Relaxed surfaces of Ir3Si4 (Pnma)

Miller indices refer to the conventional cell with roughly a = 18.9 Å, b = 3.7 Å, c = 5.8 Å. A slab's termination, or an adsorbate's site, needn't be the most stable one. Unless it was free, the lattice is the bulk crystal's, which may come from another functional.

A (011) slab (48 Ir and 64 Si atoms), relaxed in r2SCAN:
112
Lattice="6.8873 0 0 0 18.8997 0 0 0 27.0059" pbc="T T F"
Si 6.318 4.336 7.412
Si 2.875 5.113 7.412
Si 0.831 0.934 8.116
Si 4.275 8.516 8.116
Ir 1.398 3.257 8.238
Ir 4.3 3.376 8.214
Ir 0.856 6.073 8.214
Ir 4.842 6.193 8.238
Si 4.894 12.176 8.358
Si 1.45 16.173 8.358
Si 1.234 11.121 8.56
Si 4.677 17.229 8.56
Ir 5.351 0.566 8.9
Ir 1.908 8.884 8.9
Ir 5.903 10.066 9.118
Ir 2.46 18.283 9.118
Si 2.979 1.682 9.278
Si 6.29 2.692 9.297
Si 2.846 6.758 9.297
Si 6.423 7.768 9.278
Ir 2.787 12.73 9.297
Ir 6.231 15.619 9.297
Ir 6.791 12.763 9.621
Ir 3.348 15.586 9.621
Si 3.581 10.416 9.718
Si 0.137 17.934 9.718
Si 4.456 4.39 10.313
Si 1.013 5.06 10.313
Si 4.751 13.804 10.371
Si 1.307 14.546 10.371
Ir 2.407 3.305 11.133
Ir 5.85 6.145 11.133
Si 5.784 0.955 11.183
Si 2.34 8.495 11.183
Si 6.202 11.188 11.383
Si 2.759 17.161 11.383
Ir 6.387 3.314 11.545
Ir 2.943 6.136 11.545
Si 2.939 12.18 11.513
Si 6.382 16.17 11.513
Ir 3.42 0.586 11.79
Ir 6.864 8.864 11.79
Ir 3.915 10.062 12.146
Ir 0.471 18.288 12.146
Si 4.304 2.716 12.351
Si 0.86 6.734 12.351
Ir 0.886 12.729 12.424
Ir 4.33 15.62 12.424
Si 1.06 1.722 12.497
Si 4.504 7.727 12.497
Ir 4.847 12.812 12.673
Ir 1.403 15.538 12.673
Si 1.549 10.399 12.82
Si 4.993 17.951 12.82
Si 2.486 4.337 13.403
Si 5.93 5.113 13.403
Si 2.805 13.787 13.603
Si 6.249 14.563 13.603
Si 3.742 0.949 14.186
Si 0.298 8.501 14.186
Ir 0.444 3.362 14.332
Ir 3.888 6.088 14.332
Si 4.231 11.172 14.509
Si 0.787 17.177 14.509
Ir 4.405 3.279 14.582
Ir 0.961 6.171 14.582
Si 0.988 12.165 14.655
Si 4.431 16.184 14.655
Ir 1.376 0.612 14.86
Ir 4.82 8.838 14.86
Ir 1.871 10.036 15.216
Ir 5.315 18.314 15.216
Si 2.353 2.73 15.493
Si 5.796 6.72 15.493
Ir 5.792 12.764 15.461
Ir 2.348 15.586 15.461
Si 5.976 1.738 15.623
Si 2.532 7.711 15.623
Si 6.394 10.405 15.823
Si 2.951 17.945 15.823
Ir 2.884 12.755 15.873
Ir 6.328 15.595 15.873
Si 0.54 4.354 16.635
Si 3.984 5.096 16.635
Si 0.835 13.84 16.693
Si 4.279 14.51 16.693
Si 1.71 0.966 17.288
Si 5.154 8.484 17.288
Ir 5.387 3.314 17.384
Ir 1.943 6.136 17.384
Ir 2.504 3.28 17.709
Ir 5.948 6.17 17.709
Si 2.312 11.132 17.728
Si 5.889 12.142 17.709
Si 2.445 16.208 17.709
Si 5.756 17.218 17.728
Ir 6.275 0.617 17.888
Ir 2.832 8.833 17.888
Ir 6.827 10.016 18.106
Ir 3.383 18.334 18.106
Si 4.058 1.671 18.446
Si 0.614 7.779 18.446
Si 0.398 2.726 18.648
Si 3.841 6.723 18.648
Ir 3.893 12.707 18.768
Ir 0.991 12.826 18.792
Ir 4.435 15.523 18.792
Ir 0.449 15.643 18.768
Si 4.46 10.384 18.89
Si 1.016 17.966 18.89
Si 5.86 13.786 19.594
Si 2.417 14.563 19.594

A (111) slab (48 Ir and 64 Si atoms), relaxed in r2SCAN with the first 41 atoms held:
112
Lattice="6.8873 0 0 1.9878 19.1557 0 0 0 27.3369" pbc="T T F"
Ir 5.864 4.892 11.401
Ir 3.403 14.471 11.394
Ir 2.939 4.885 11.735
Si 2.286 7.267 11.707
Si 6.981 16.818 11.868
Si 1.042 0.334 11.981
Si 4.318 1.337 12.039
Si 4.793 12.58 11.979
Si 8.236 13.325 12.102
Ir 6.821 7.494 12.448
Si 6.238 9.833 12.458
Si 0.874 5.304 12.694
Si 2.961 10.802 12.726
Si 4.485 6.272 12.962
Ir 3.902 8.611 12.972
Si 2.486 2.781 13.318
Si 5.93 3.525 13.441
Si 6.405 14.768 13.381
Si 2.794 15.771 13.438
Si 5.73 18.442 13.552
Si 1.549 8.838 13.713
Ir 7.784 11.22 13.685
Ir 0.433 1.634 14.026
Ir 4.858 11.213 14.019
Ir 4.34 14.063 14.155
Ir 3.377 17.989 14.181
Ir 4.395 1.533 14.344
Ir 7.346 16.763 14.318
Ir 3.876 4.384 14.48
Ir 8.302 13.963 14.473
Ir 0.951 4.377 14.814
Si 7.186 6.759 14.786
Si 4.993 16.31 14.947
Si 2.33 0.829 15.118
Si 2.805 12.071 15.058
Si 7.929 18.982 15.061
Si 6.248 12.816 15.181
Ir 4.833 6.986 15.527
Si 4.25 9.325 15.537
Si 5.774 4.795 15.773
Si 7.861 10.293 15.805
Si 3.364 15.677 7.224
Si 6.312 3.741 7.41
Si 0.814 0.264 7.534
Si 2.879 4.504 7.532
Si 6.63 16.757 7.563
Ir 1.387 2.542 8.043
Ir 4.289 2.663 8.037
Ir 8.158 14.993 8.074
Ir 4.418 17.734 8.246
Ir 7.321 18.914 8.254
Ir 5.264 14.986 8.394
Ir 0.858 5.338 8.46
Ir 4.859 5.445 8.524
Si 2.963 0.81 8.807
Si 4.31 7.769 8.751
Si 2.113 17.273 8.8
Si 6.683 13.212 8.887
Si 6.275 1.798 8.981
Si 3.235 13.782 9.023
Ir 1.944 8.031 9.543
Si 4.974 11.3 9.471
Si 2.85 5.85 9.623
Si 1.333 10.277 9.645
Si 6.443 6.84 9.798
Ir 5.94 9.166 10.02
Si 4.457 3.319 10.276
Si 8.366 15.245 10.328
Si 4.72 16.271 10.338
Si 1.019 3.998 10.378
Ir 2.927 11.769 10.527
Si 7.762 18.946 10.566
Si 3.624 9.39 10.67
Ir 2.415 2.128 10.914
Ir 6.851 11.797 10.881
Ir 6.29 14.586 11.114
Ir 5.399 18.495 11.128
Ir 6.384 2.056 11.295
Ir 2.458 17.245 11.261
Ir 1.883 8.1 16.018
Si 2.529 5.734 16.058
Si 0.528 2.272 16.502
Si 4.413 14.23 16.495
Si 3.971 3.004 16.634
Si 7.711 15.248 16.619
Si 3.689 17.944 16.627
Si 6.401 8.376 16.762
Ir 5.828 10.709 16.764
Ir 2.938 10.705 17.004
Ir 5.377 1.11 17.074
Ir 5.358 16.288 17.239
Ir 8.25 17.503 17.151
Ir 2.384 13.52 17.339
Ir 2.492 1.026 17.392
Ir 6.378 13.412 17.451
Ir 1.924 3.914 17.557
Ir 5.935 3.904 17.869
Si 5.135 6.254 17.854
Si 2.964 15.791 17.879
Si 6.036 18.468 17.861
Si 0.386 0.321 18.209
Si 7.825 11.614 18.167
Si 4.323 12.3 18.243
Ir 2.804 6.531 18.44
Si 2.271 8.83 18.512
Si 3.822 4.303 18.89
Si 0.608 5.38 18.882
Ir 6.74 7.627 18.959
Si 5.971 9.937 19.002
Ir 3.806 10.272 19.611
Si 4.409 7.96 19.682
Ir 1.11 10.174 19.976

A (201) slab (36 Ir and 48 Si atoms), relaxed in r2SCAN:
84
Lattice="3.7001 0 0 0 22.1851 0 0 0 28.7158" pbc="T T F"
Ir 0.925 10.037 7.278
Si 2.775 4.482 7.647
Ir 2.775 21.428 7.711
Si 0.925 0.872 7.947
Si 2.775 16.623 7.865
Si 0.925 19.882 8.06
Ir 2.775 14.143 8.176
Ir 0.925 6.253 8.432
Si 0.925 12.199 8.387
Si 2.775 10.274 8.513
Ir 0.925 3.266 8.569
Si 0.925 15.273 8.898
Ir 0.925 17.684 8.969
Si 0.925 8.524 9.116
Si 2.775 0.052 9.79
Si 2.775 6.786 9.857
Ir 2.775 11.985 10.075
Si 2.775 2.999 10.243
Ir 2.775 19.841 10.176
Si 0.925 4.913 10.283
Ir 0.925 1.187 10.612
Ir 2.775 9.105 10.65
Si 2.775 14.337 10.599
Si 2.775 17.506 10.738
Ir 0.925 15.814 11.191
Si 0.925 20.986 11.247
Si 0.925 10.847 11.351
Ir 2.775 5.103 11.652
Ir 0.925 13.118 12.107
Si 2.775 7.435 12.395
Ir 2.775 2.373 12.59
Si 2.775 19.547 12.55
Si 0.925 0.778 13.001
Si 0.925 3.898 13.148
Ir 2.775 17.109 13.1
Ir 0.925 9.235 13.18
Si 2.775 13.296 13.493
Si 0.925 15.202 13.504
Ir 0.925 6.287 13.617
Ir 0.925 20.663 13.713
Si 0.925 18.275 13.873
Si 0.925 11.53 13.993
Si 2.775 9.765 14.723
Si 2.775 3.019 14.842
Ir 2.775 0.631 15.003
Ir 2.775 15.007 15.099
Si 2.775 6.092 15.212
Si 0.925 7.998 15.222
Ir 2.775 12.06 15.536
Ir 0.925 4.186 15.615
Si 2.775 17.396 15.568
Si 2.775 20.516 15.715
Ir 0.925 18.921 16.126
Si 0.925 1.747 16.166
Si 0.925 13.859 16.32
Ir 2.775 8.176 16.609
Ir 0.925 16.192 17.063
Si 2.775 10.447 17.365
Si 2.775 0.308 17.469
Ir 2.775 5.48 17.525
Si 0.925 3.789 17.978
Si 0.925 6.958 18.117
Ir 0.925 12.189 18.066
Ir 2.775 20.107 18.104
Si 2.775 16.382 18.432
Ir 0.925 1.454 18.54
Si 0.925 18.295 18.473
Ir 0.925 9.31 18.641
Si 0.925 14.508 18.858
Si 0.925 21.243 18.926
Si 2.775 12.77 19.6
Ir 2.775 3.611 19.746
Si 2.775 6.021 19.818
Ir 2.775 18.028 20.147
Si 0.925 11.02 20.203
Si 2.775 9.095 20.328
Ir 2.775 15.041 20.284
Ir 0.925 7.152 20.54
Si 2.775 1.412 20.656
Si 2.775 20.423 20.768
Si 0.925 4.672 20.851
Ir 0.925 22.052 21.005
Si 0.925 16.812 21.069
Ir 2.775 11.257 21.438

A (101) slab (24 Ir and 32 Si atoms), relaxed in r2SCAN:
56
Lattice="3.7001 0 0 0 19.7723 0 0 0 25.2863" pbc="T T F"
Si 2.775 7.267 7.387
Si 2.775 0.088 7.476
Ir 0.925 8.448 8.135
Si 2.775 10.084 8.06
Ir 0.925 18.387 8.086
Ir 2.775 12.483 8.276
Si 2.775 14.871 8.314
Ir 0.925 5.616 8.353
Ir 0.925 1.512 8.567
Ir 0.925 15.796 9.348
Si 0.925 13.358 9.45
Si 2.775 17.614 9.453
Si 0.925 3.564 9.733
Si 2.775 5.32 9.673
Si 2.775 1.665 10.11
Si 0.925 19.528 10.056
Si 0.925 7.238 10.164
Ir 2.775 9.123 10.311
Si 2.775 11.589 10.418
Ir 2.775 3.688 11.431
Si 0.925 10.055 11.355
Ir 2.775 19.354 11.419
Ir 2.775 6.606 11.646
Si 0.925 14.835 11.584
Ir 2.775 16.466 11.586
Ir 0.925 12.415 11.774
Si 0.925 17.821 12.522
Si 0.925 5.188 12.562
Si 2.775 1.639 12.725
Si 2.775 8.778 12.764
Ir 2.775 14.184 13.512
Ir 0.925 0.22 13.64
Ir 0.925 10.133 13.7
Si 2.775 11.764 13.702
Ir 0.925 3.139 13.856
Ir 0.925 7.245 13.868
Si 2.775 16.544 13.932
Si 0.925 15.01 14.868
Ir 0.925 17.476 14.975
Si 2.775 19.361 15.122
Si 0.925 5.162 15.176
Si 2.775 7.07 15.23
Si 0.925 1.507 15.613
Si 2.775 3.262 15.553
Si 0.925 8.985 15.834
Si 2.775 13.241 15.837
Ir 2.775 10.803 15.938
Ir 2.775 5.315 16.719
Ir 2.775 1.21 16.933
Si 0.925 11.728 16.972
Ir 0.925 14.116 17.011
Ir 2.775 8.212 17.201
Si 0.925 16.515 17.226
Ir 2.775 18.151 17.151
Si 0.925 6.738 17.81
Si 0.925 19.332 17.899
